Relaxed structures: P42/mnm MnO2(100) on Fm-3m NiO(100)

4 cells of MnO2(100) on 3 of NiO(100), with [001] along [01-1]; the film is strained by +2.4% and +0.5% in the plane and −1.7% along its normal. The learned potential PET-MAD placed the film on the substrate, for up to three pairs of terminations. DFT then relaxed up to 6 Å on each side of the interface, with the rest of the substrate held and the rest of the film rigid, and the same atoms of each slab alone.

The strained slab of P42/mnm MnO2(100) alone (40 Mn and 80 O atoms), relaxed in r2SCAN+rVV10:
120
Lattice="0 5.8625 0 -8.8091 0 0 0 0 34.56" pbc="T T F"
O -6.372 2.915 6.697
O -1.967 2.915 6.697
O -6.372 5.846 6.697
O -1.967 5.846 6.697
Mn -6.958 1.449 7.619
Mn -2.554 1.449 7.619
Mn -6.958 4.38 7.619
Mn -2.554 4.38 7.619
O -7.973 2.914 8.377
O -3.568 2.915 8.377
O -7.973 5.846 8.377
O -3.568 5.846 8.377
O -5.695 1.449 8.895
O -1.29 1.449 8.895
O -5.695 4.38 8.895
O -1.29 4.38 8.895
Mn -4.812 2.914 9.731
Mn -0.407 2.914 9.731
Mn -4.812 5.846 9.731
Mn -0.407 5.846 9.731
O -8.394 1.449 10.582
O -3.99 1.449 10.582
O -8.394 4.38 10.582
O -3.99 4.38 10.582
O -6.202 2.915 11.039
O -1.798 2.915 11.039
O -6.202 5.846 11.039
O -1.798 5.846 11.039
Mn -7.018 1.452 11.897
Mn -2.614 1.452 11.897
Mn -7.018 4.383 11.897
Mn -2.614 4.383 11.897
O -7.834 2.909 12.782
O -3.43 2.909 12.782
O -7.834 5.84 12.782
O -3.43 5.84 12.782
O -5.632 1.444 13.166
O -1.228 1.444 13.166
O -5.632 4.376 13.166
O -1.228 4.376 13.166
Mn -4.816 2.918 14.05
Mn -0.412 2.918 14.05
Mn -4.816 5.849 14.05
Mn -0.412 5.849 14.05
O -8.405 1.462 14.935
O -4.001 1.462 14.935
O -8.405 4.393 14.935
O -4.001 4.393 14.935
O -6.203 2.928 15.319
O -1.798 2.928 15.319
O -6.203 5.859 15.319
O -1.798 5.859 15.319
Mn -7.018 1.452 16.203
Mn -2.614 1.452 16.203
Mn -7.018 4.383 16.203
Mn -2.614 4.383 16.203
O -7.834 2.909 17.088
O -3.43 2.909 17.088
O -7.834 5.84 17.088
O -3.43 5.84 17.088
O -5.632 1.444 17.473
O -1.228 1.444 17.473
O -5.632 4.376 17.473
O -1.228 4.376 17.473
Mn -4.816 2.918 18.356
Mn -0.412 2.918 18.356
Mn -4.816 5.849 18.356
Mn -0.412 5.849 18.356
O -8.405 1.462 19.242
O -4.001 1.462 19.242
O -8.405 4.393 19.242
O -4.001 4.393 19.242
O -6.203 2.928 19.626
O -1.798 2.928 19.626
O -6.203 5.859 19.626
O -1.798 5.859 19.626
Mn -7.018 1.452 20.51
Mn -2.614 1.452 20.51
Mn -7.018 4.383 20.51
Mn -2.614 4.383 20.51
O -7.834 2.909 21.395
O -3.43 2.909 21.395
O -7.834 5.84 21.395
O -3.43 5.84 21.395
O -5.632 1.444 21.78
O -1.228 1.444 21.78
O -5.632 4.376 21.78
O -1.228 4.376 21.78
Mn -4.816 2.918 22.663
Mn -0.412 2.918 22.663
Mn -4.816 5.849 22.663
Mn -0.412 5.849 22.663
O -8.392 1.451 23.535
O -3.988 1.451 23.535
O -8.392 4.382 23.535
O -3.988 4.382 23.535
O -6.184 2.916 23.978
O -1.78 2.916 23.978
O -6.184 5.848 23.978
O -1.78 5.848 23.978
Mn -7.023 1.45 24.836
Mn -2.619 1.45 24.836
Mn -7.023 4.381 24.836
Mn -2.619 4.381 24.836
O -7.917 2.916 25.668
O -3.513 2.916 25.668
O -7.917 5.847 25.668
O -3.513 5.847 25.668
O -5.803 1.452 26.231
O -1.398 1.452 26.231
O -5.803 4.383 26.231
O -1.398 4.383 26.231
Mn -4.734 2.916 27.023
Mn -0.329 2.916 27.023
Mn -4.734 5.847 27.023
Mn -0.329 5.847 27.023
O -8.636 1.451 27.992
O -4.231 1.451 27.992
O -8.636 4.382 27.992
O -4.231 4.382 27.992
